Relaxed structures: Im-3m Na(111) on P63/mmc V2AlC(0001)

1 cell of Na(111) on 4 of V2AlC(0001), with [1-10] along [11-20]; the film is strained by −2.6% and −2.6% in the plane and +1.9% along its normal. The learned potential PET-MAD placed the film on the substrate, for up to three pairs of terminations. DFT then relaxed up to 6 Å on each side of the interface, with the rest of the substrate held and the rest of the film rigid, and the same atoms of each slab alone.

The interface (Al8C8Na10V16), relaxed in r2SCAN+rVV10:
42
Lattice="5.7595 0 0 -2.8797 4.9878 0 0 0 38.4" pbc="T T F"
Al 0.002 1.667 7.488
Al 2.881 1.667 7.488
Al -1.438 4.161 7.488
Al 1.441 4.161 7.488
V 1.441 0.833 9.692
V 4.32 0.833 9.692
V 0.001 3.327 9.692
V 2.881 3.327 9.692
C 0 0.004 10.815
C 2.88 0.004 10.815
C -1.44 2.497 10.815
C 1.44 2.497 10.815
V 0 1.665 11.948
V 2.88 1.665 11.948
V -1.44 4.159 11.948
V 1.44 4.159 11.948
Al 1.44 0.831 14.096
Al 4.32 0.831 14.096
Al 0 3.325 14.096
Al 2.88 3.325 14.096
V 0.001 1.659 16.253
V 2.882 1.659 16.254
V -1.439 4.155 16.253
V 1.442 4.156 16.253
C 0 0 17.395
C 2.88 0.001 17.397
C 1.445 2.49 17.391
C 4.316 2.489 17.392
V 1.438 0.83 18.477
V 4.319 0.83 18.478
V -0.001 3.319 18.451
V 2.878 3.328 18.472
Na 0.005 0.004 21.324
Na 2.889 1.736 21.282
Na 0.002 3.477 21.272
Na 0.076 2.051 24.138
Na 2.952 0.403 24.792
Na 2.955 3.75 26.166
Na 0.074 2.088 27.445
Na 2.952 0.424 28.731
Na 2.955 3.753 29.722
Na 0.083 2.086 31.017

The strained slab of Im-3m Na(111) alone (Na10), relaxed in r2SCAN+rVV10:
10
Lattice="5.7595 0 0 -2.8797 4.9878 0 0 0 24" pbc="T T F"
Na 0.06 2.176 6.57
Na 2.942 0.495 7.958
Na 2.943 3.815 8.864
Na 0.064 2.135 10.182
Na 2.943 0.479 11.513
Na 2.943 3.811 12.58
Na 0.062 2.149 13.858
Na 2.94 0.485 15.144
Na 2.943 3.815 16.135
Na 0.071 2.148 17.43

The interface (Al8C8Na10V16), relaxed in r2SCAN+rVV10:
42
Lattice="5.7595 0 0 -2.8797 4.9878 0 0 0 38.4" pbc="T T F"
V -0.001 1.661 7.371
V 2.879 1.661 7.371
V -1.441 4.155 7.371
V 1.439 4.155 7.371
C -1.44 2.493 8.435
C 1.44 2.493 8.435
C -2.879 4.987 8.435
C 0 4.987 8.435
V 1.442 0.831 9.57
V 4.322 0.831 9.57
V 0.002 3.325 9.57
V 2.882 3.325 9.57
Al 0 1.663 11.722
Al 2.88 1.663 11.722
Al -1.44 4.157 11.722
Al 1.44 4.157 11.722
V 1.441 0.831 13.867
V 4.321 0.834 13.868
V -0.001 3.323 13.868
V 2.884 3.323 13.868
C 0.002 0.001 14.993
C 2.879 0 14.994
C -1.44 2.494 15.005
C 1.439 2.491 14.993
V 0.002 1.661 16.126
V 2.875 1.66 16.125
V -1.44 4.162 16.125
V 1.442 4.155 16.102
Al 4.314 0.798 18.247
Al 0.025 3.346 18.246
Al 2.854 3.34 18.246
Al 1.438 0.832 18.346
Na 4.313 2.496 20.869
Na 1.438 4.152 21.051
Na 1.432 0.823 22.363
Na 4.304 2.464 24.1
Na 1.425 4.125 24.842
Na 1.421 0.799 26.245
Na 4.3 2.461 27.524
Na 1.42 4.121 28.81
Na 1.418 0.8 29.801
Na 4.306 2.468 31.096
